Relaxed structures from a DFT study of interstitial F in amorphous In-Ga-Zn oxide (In:Ga:Zn = 1:2:1)

They can include metastable forms and reference structures, such as a clean host or a free molecule. Learned potentials proposed many of the starting structures, and made any amorphous part.

A periodic cell (FGa36In18O99Zn18, charge -1), relaxed in r2SCAN:
172
Lattice="12.8074 0 0 0 12.8074 0 0 0 12.8074" pbc="T T T"
Ga 6.796 2.3 0.027
Zn 2.52 9.64 0
O 10.036 0.04 0.118
Ga 12.597 8.356 0.126
Ga 1.598 5.486 0.343
O 4.163 8.533 0.251
Ga 8.22 12.158 0.336
O 8.516 2.95 0.394
Zn 5.997 9.536 0.41
O 11.518 9.88 0.415
O 5.616 11.467 0.621
O 2.599 1.864 0.731
O 7.019 6.574 0.717
O 0.376 12.591 0.732
O 8.621 10.318 0.786
Ga 11.268 5.511 0.891
In 4.753 6.452 0.852
O 5.559 1.772 1.219
O 11.381 7.348 1.226
Zn 11.683 1.138 1.255
O 1.124 9.181 1.372
O 0.155 5.078 1.539
Ga 1.961 0.401 1.623
In 4.04 3.146 1.609
O 2.733 6.309 1.653
O 9.808 5.079 1.949
O 7.812 0.006 2.009
Ga 9.239 3.293 2.011
O 5.278 4.78 2.039
In 12.474 10.793 1.969
Zn 8.258 6.264 2.052
O 6.571 8.955 2.191
Ga 8.277 9.54 2.395
In 5.681 12.665 2.406
O 10.748 2.394 2.542
O 3.431 12.595 2.584
In 2.38 8.028 2.715
O 11.246 12.405 2.735
O 0.753 1.23 2.91
Ga 10.964 7.808 2.957
O 9.102 7.9 2.971
Zn 9.355 12.59 3.171
O 7.968 3.032 3.288
Zn 0.449 5.581 3.387
O 3.333 9.722 3.385
O 3.21 2.881 3.512
O 11.547 9.455 3.452
O 4.592 7.138 3.577
O 0.943 11.462 3.591
Ga 5.607 5.508 3.669
O 8.999 10.628 3.753
O 7.434 5.804 3.883
In 5.294 9.108 3.878
Ga 2.762 11.414 3.856
Ga 1.46 2.567 3.96
O 6.125 11.057 3.953
Ga 12.496 12.788 4.079
O 5.78 1.092 4.186
Ga 11.364 2.969 4.169
O 0.185 3.851 4.178
O 11.711 6.623 4.162
O 1.67 6.807 4.409
Ga 7.464 1.72 4.515
Zn 8.291 4.276 4.781
Zn 8.209 7.327 4.82
O 8.959 0.699 4.869
Ga 10.695 10.091 4.976
O 11.865 1.434 5.078
O 10.214 4.151 5.059
O 4.731 4.818 5.113
Zn 3.428 6.255 5.069
Ga 7.732 10.499 5.13
In 4.035 1.757 5.172
O 6.979 8.719 5.234
O 3.582 12.315 5.297
O 11.637 11.603 5.537
O 1.892 1.854 5.595
Ga 10.884 5.755 5.616
Zn 5.26 11.517 5.719
O 7.204 3.044 5.876
O 1.533 9.38 5.942
O 9.598 6.971 6.095
In 0.461 7.538 6.142
O 4.633 9.571 6.119
O 9.252 9.839 6.151
O 11.697 9.001 6.322
O 7.054 11.746 6.288
In 10.483 0.6 6.465
O 12.31 5.707 6.745
Ga 0.145 10.501 6.713
O 1.193 12.03 6.708
O 3.894 7.114 6.778
O 6.843 6.131 6.943
Ga 0.947 1.038 6.956
O 4.529 2.553 7.01
In 5.675 4.338 6.964
Ga 3.024 8.844 6.963
In 6.003 8.073 7.095
Zn 3.023 11.837 7.136
Ga 9.761 8.451 7.277
O 9.621 2.241 7.626
Zn 7.674 2.35 7.624
O 12.141 1.09 7.778
Ga 7.778 11.958 7.911
O 9.589 12.155 7.912
O 1.825 4.734 7.989
O 1.693 7.592 7.969
Zn 3.034 3.232 8.123
O 4.643 12.229 8.191
O 2.093 1.518 8.309
Ga 3.033 6.197 8.273
O 8.018 8.066 8.277
O 3.048 10.18 8.261
Ga 0.059 4.924 8.381
Ga 7.984 6.069 8.431
O 7.24 4.016 8.55
O 4.444 4.953 8.581
O 0.137 10.188 8.636
O 9.768 5.602 8.667
O 7.414 0.78 8.812
Zn 10.108 3.701 8.78
O 10.492 8.597 8.933
O 5.122 8.664 8.873
Ga 4.989 10.555 9.024
O 6.941 10.759 9.01
Zn 9.442 0.939 9.123
In 3.6 0.758 9.503
O 12.006 3.538 9.466
Ga 1.758 10.461 9.55
Zn 12.463 1.448 9.599
O 12.473 6.2 9.576
Ga 11.594 9.823 9.897
O 3.078 6.588 10.136
In 8.113 9.382 10.079
O 3.482 2.853 10.181
O 2.182 12.111 10.155
O 7.642 5.856 10.332
In 10.589 6.823 10.277
In 1.13 7.41 10.302
Ga 7.566 3.988 10.387
Zn 6.702 0.177 10.504
O 10.65 0.835 10.532
O 9.126 3.037 10.453
In 4.434 4.681 10.73
O 9.986 10.534 10.701
O 4.558 10.436 10.825
In 4.425 8.229 10.85
O 2.078 9.214 10.873
O 12.468 11.368 11.018
O 4.9 0.426 11.091
O 12.044 8.406 11.056
O 0.739 1.322 11.162
Ga 11.933 3.883 11.377
O 9.088 7.87 11.434
O 6.199 3.472 11.485
O 6.598 8.701 11.463
F 7.61 11.34 11.463
Ga 10.828 12.038 11.463
O 5.284 6.368 11.603
In 2.122 2.738 11.747
Ga 1.101 12.372 11.709
O 0.854 4.345 11.758
Ga 7.26 6.974 11.769
Ga 9.616 1.914 11.937
O 10.935 5.37 11.888
O 7.753 0.921 11.974
Ga 4.38 11.782 12.092
O 1.031 7.069 12.389
Zn 9.856 9.325 12.483
O 11.258 2.611 12.565
O 3.314 4.441 12.704
O 2.632 11.656 12.767

A periodic cell (FGa36In18O99Zn18, charge -1), relaxed in HSE06:
172
Lattice="12.8074 0 0 0 12.8074 0 0 0 12.8074" pbc="T T T"
Ga 6.799 2.278 0.006
O 10.053 0.041 0.094
Ga 12.606 8.357 0.13
O 4.16 8.505 0.229
Ga 8.261 12.156 0.345
O 8.513 2.924 0.387
Ga 1.592 5.494 0.353
Zn 5.965 9.521 0.42
O 11.548 9.884 0.411
O 5.565 11.445 0.646
O 2.602 1.872 0.742
O 6.998 6.562 0.709
O 0.382 12.6 0.737
In 4.729 6.421 0.82
O 8.676 10.323 0.811
Ga 11.262 5.531 0.887
Zn 11.668 1.129 1.242
O 5.565 1.774 1.212
O 11.371 7.363 1.222
O 1.131 9.169 1.383
O 0.145 5.106 1.542
Ga 1.955 0.413 1.632
In 4.051 3.136 1.619
O 2.73 6.329 1.649
O 9.791 5.081 1.912
Ga 9.244 3.293 1.992
Zn 8.243 6.27 2.049
In 12.475 10.794 1.97
O 7.809 12.796 2.003
O 5.248 4.791 2.051
O 6.582 8.961 2.192
Ga 8.284 9.546 2.398
In 5.682 12.659 2.4
O 10.761 2.415 2.522
O 3.424 12.589 2.578
In 2.385 8.032 2.723
O 11.241 12.401 2.73
O 0.76 1.227 2.924
Ga 10.96 7.818 2.953
O 9.101 7.902 2.969
Zn 9.344 12.575 3.195
O 7.987 3.024 3.278
Zn 0.445 5.585 3.399
O 11.53 9.465 3.445
O 3.338 9.72 3.39
O 3.22 2.861 3.516
O 4.59 7.155 3.595
O 0.941 11.464 3.582
Ga 5.599 5.529 3.67
O 8.988 10.622 3.766
Ga 2.76 11.412 3.848
O 7.427 5.807 3.883
In 5.3 9.112 3.867
Ga 1.471 2.558 3.97
O 6.127 11.05 3.952
O 11.7 6.629 4.149
Ga 12.489 12.788 4.071
O 5.78 1.087 4.175
Ga 11.373 2.976 4.152
O 0.199 3.844 4.169
O 1.668 6.826 4.412
Ga 7.459 1.728 4.507
Zn 8.301 4.272 4.762
Zn 8.216 7.333 4.809
O 8.94 0.699 4.882
O 10.229 4.167 5.035
Ga 10.714 10.09 4.989
O 11.845 1.436 5.056
O 4.74 4.851 5.122
Zn 3.434 6.284 5.082
Ga 7.738 10.477 5.142
In 4.038 1.743 5.169
O 6.972 8.711 5.24
O 3.583 12.305 5.296
O 11.645 11.61 5.537
O 1.897 1.839 5.597
Ga 10.89 5.766 5.607
Zn 5.257 11.489 5.703
O 7.204 3.055 5.862
O 1.544 9.382 5.954
O 9.595 6.965 6.098
O 4.629 9.555 6.121
O 9.267 9.816 6.146
In 0.47 7.548 6.151
O 11.724 9.007 6.308
O 7.04 11.685 6.315
In 10.491 0.623 6.461
O 12.309 5.724 6.744
Ga 0.156 10.501 6.716
O 1.198 12.026 6.732
O 3.894 7.116 6.807
Ga 0.967 1.032 6.97
O 4.534 2.577 6.975
In 5.671 4.351 6.963
O 6.821 6.15 6.987
Ga 3.023 8.842 6.975
In 5.989 8.077 7.092
Zn 3.032 11.825 7.141
Ga 9.747 8.438 7.287
O 9.628 2.261 7.616
Zn 7.68 2.367 7.611
O 12.155 1.116 7.766
Ga 7.776 11.968 7.914
O 9.582 12.179 7.883
O 1.822 4.73 7.994
O 1.685 7.582 7.96
Zn 3.05 3.229 8.126
O 4.633 12.224 8.216
O 2.138 1.504 8.296
Ga 3.025 6.188 8.28
O 8.024 8.086 8.292
O 3.052 10.166 8.275
Ga 0.063 4.941 8.378
O 7.232 4.021 8.543
Ga 7.975 6.086 8.453
O 4.427 4.928 8.592
O 0.136 10.194 8.637
O 9.754 5.618 8.688
O 7.412 0.789 8.8
Zn 10.106 3.716 8.788
O 10.527 8.578 8.914
O 5.164 8.687 8.88
Ga 4.99 10.563 9.046
Zn 9.431 0.955 9.101
O 6.953 10.815 9.077
In 3.591 0.744 9.53
O 12.006 3.56 9.468
Ga 1.754 10.46 9.55
Zn 12.446 1.463 9.603
O 12.484 6.206 9.584
Ga 11.596 9.812 9.89
O 3.08 6.616 10.124
In 8.091 9.377 10.092
O 3.474 2.838 10.21
O 2.178 12.105 10.158
O 7.625 5.85 10.338
In 10.599 6.835 10.275
In 1.132 7.412 10.31
O 9.115 3.04 10.444
Ga 7.557 3.984 10.375
Zn 6.712 0.134 10.495
O 10.638 0.836 10.509
In 4.435 4.657 10.733
O 9.986 10.53 10.683
In 4.441 8.217 10.841
O 4.544 10.415 10.837
O 2.043 9.217 10.873
O 12.464 11.378 11.01
O 4.907 0.394 11.087
O 12.036 8.405 11.06
O 0.757 1.32 11.15
Ga 11.936 3.899 11.376
O 9.084 7.878 11.418
Ga 10.824 12.042 11.43
O 6.2 3.459 11.473
O 6.593 8.685 11.465
F 7.61 11.316 11.526
O 5.271 6.348 11.589
Ga 1.096 12.37 11.711
In 2.115 2.736 11.766
O 0.854 4.335 11.784
Ga 7.258 6.967 11.771
Ga 9.614 1.918 11.917
O 10.946 5.384 11.884
O 7.764 0.907 11.958
Ga 4.365 11.769 12.098
O 1.026 7.067 12.384
O 11.254 2.61 12.532
Zn 9.878 9.332 12.473
O 3.317 4.446 12.715
Zn 2.517 9.626 12.798
O 2.619 11.646 12.756
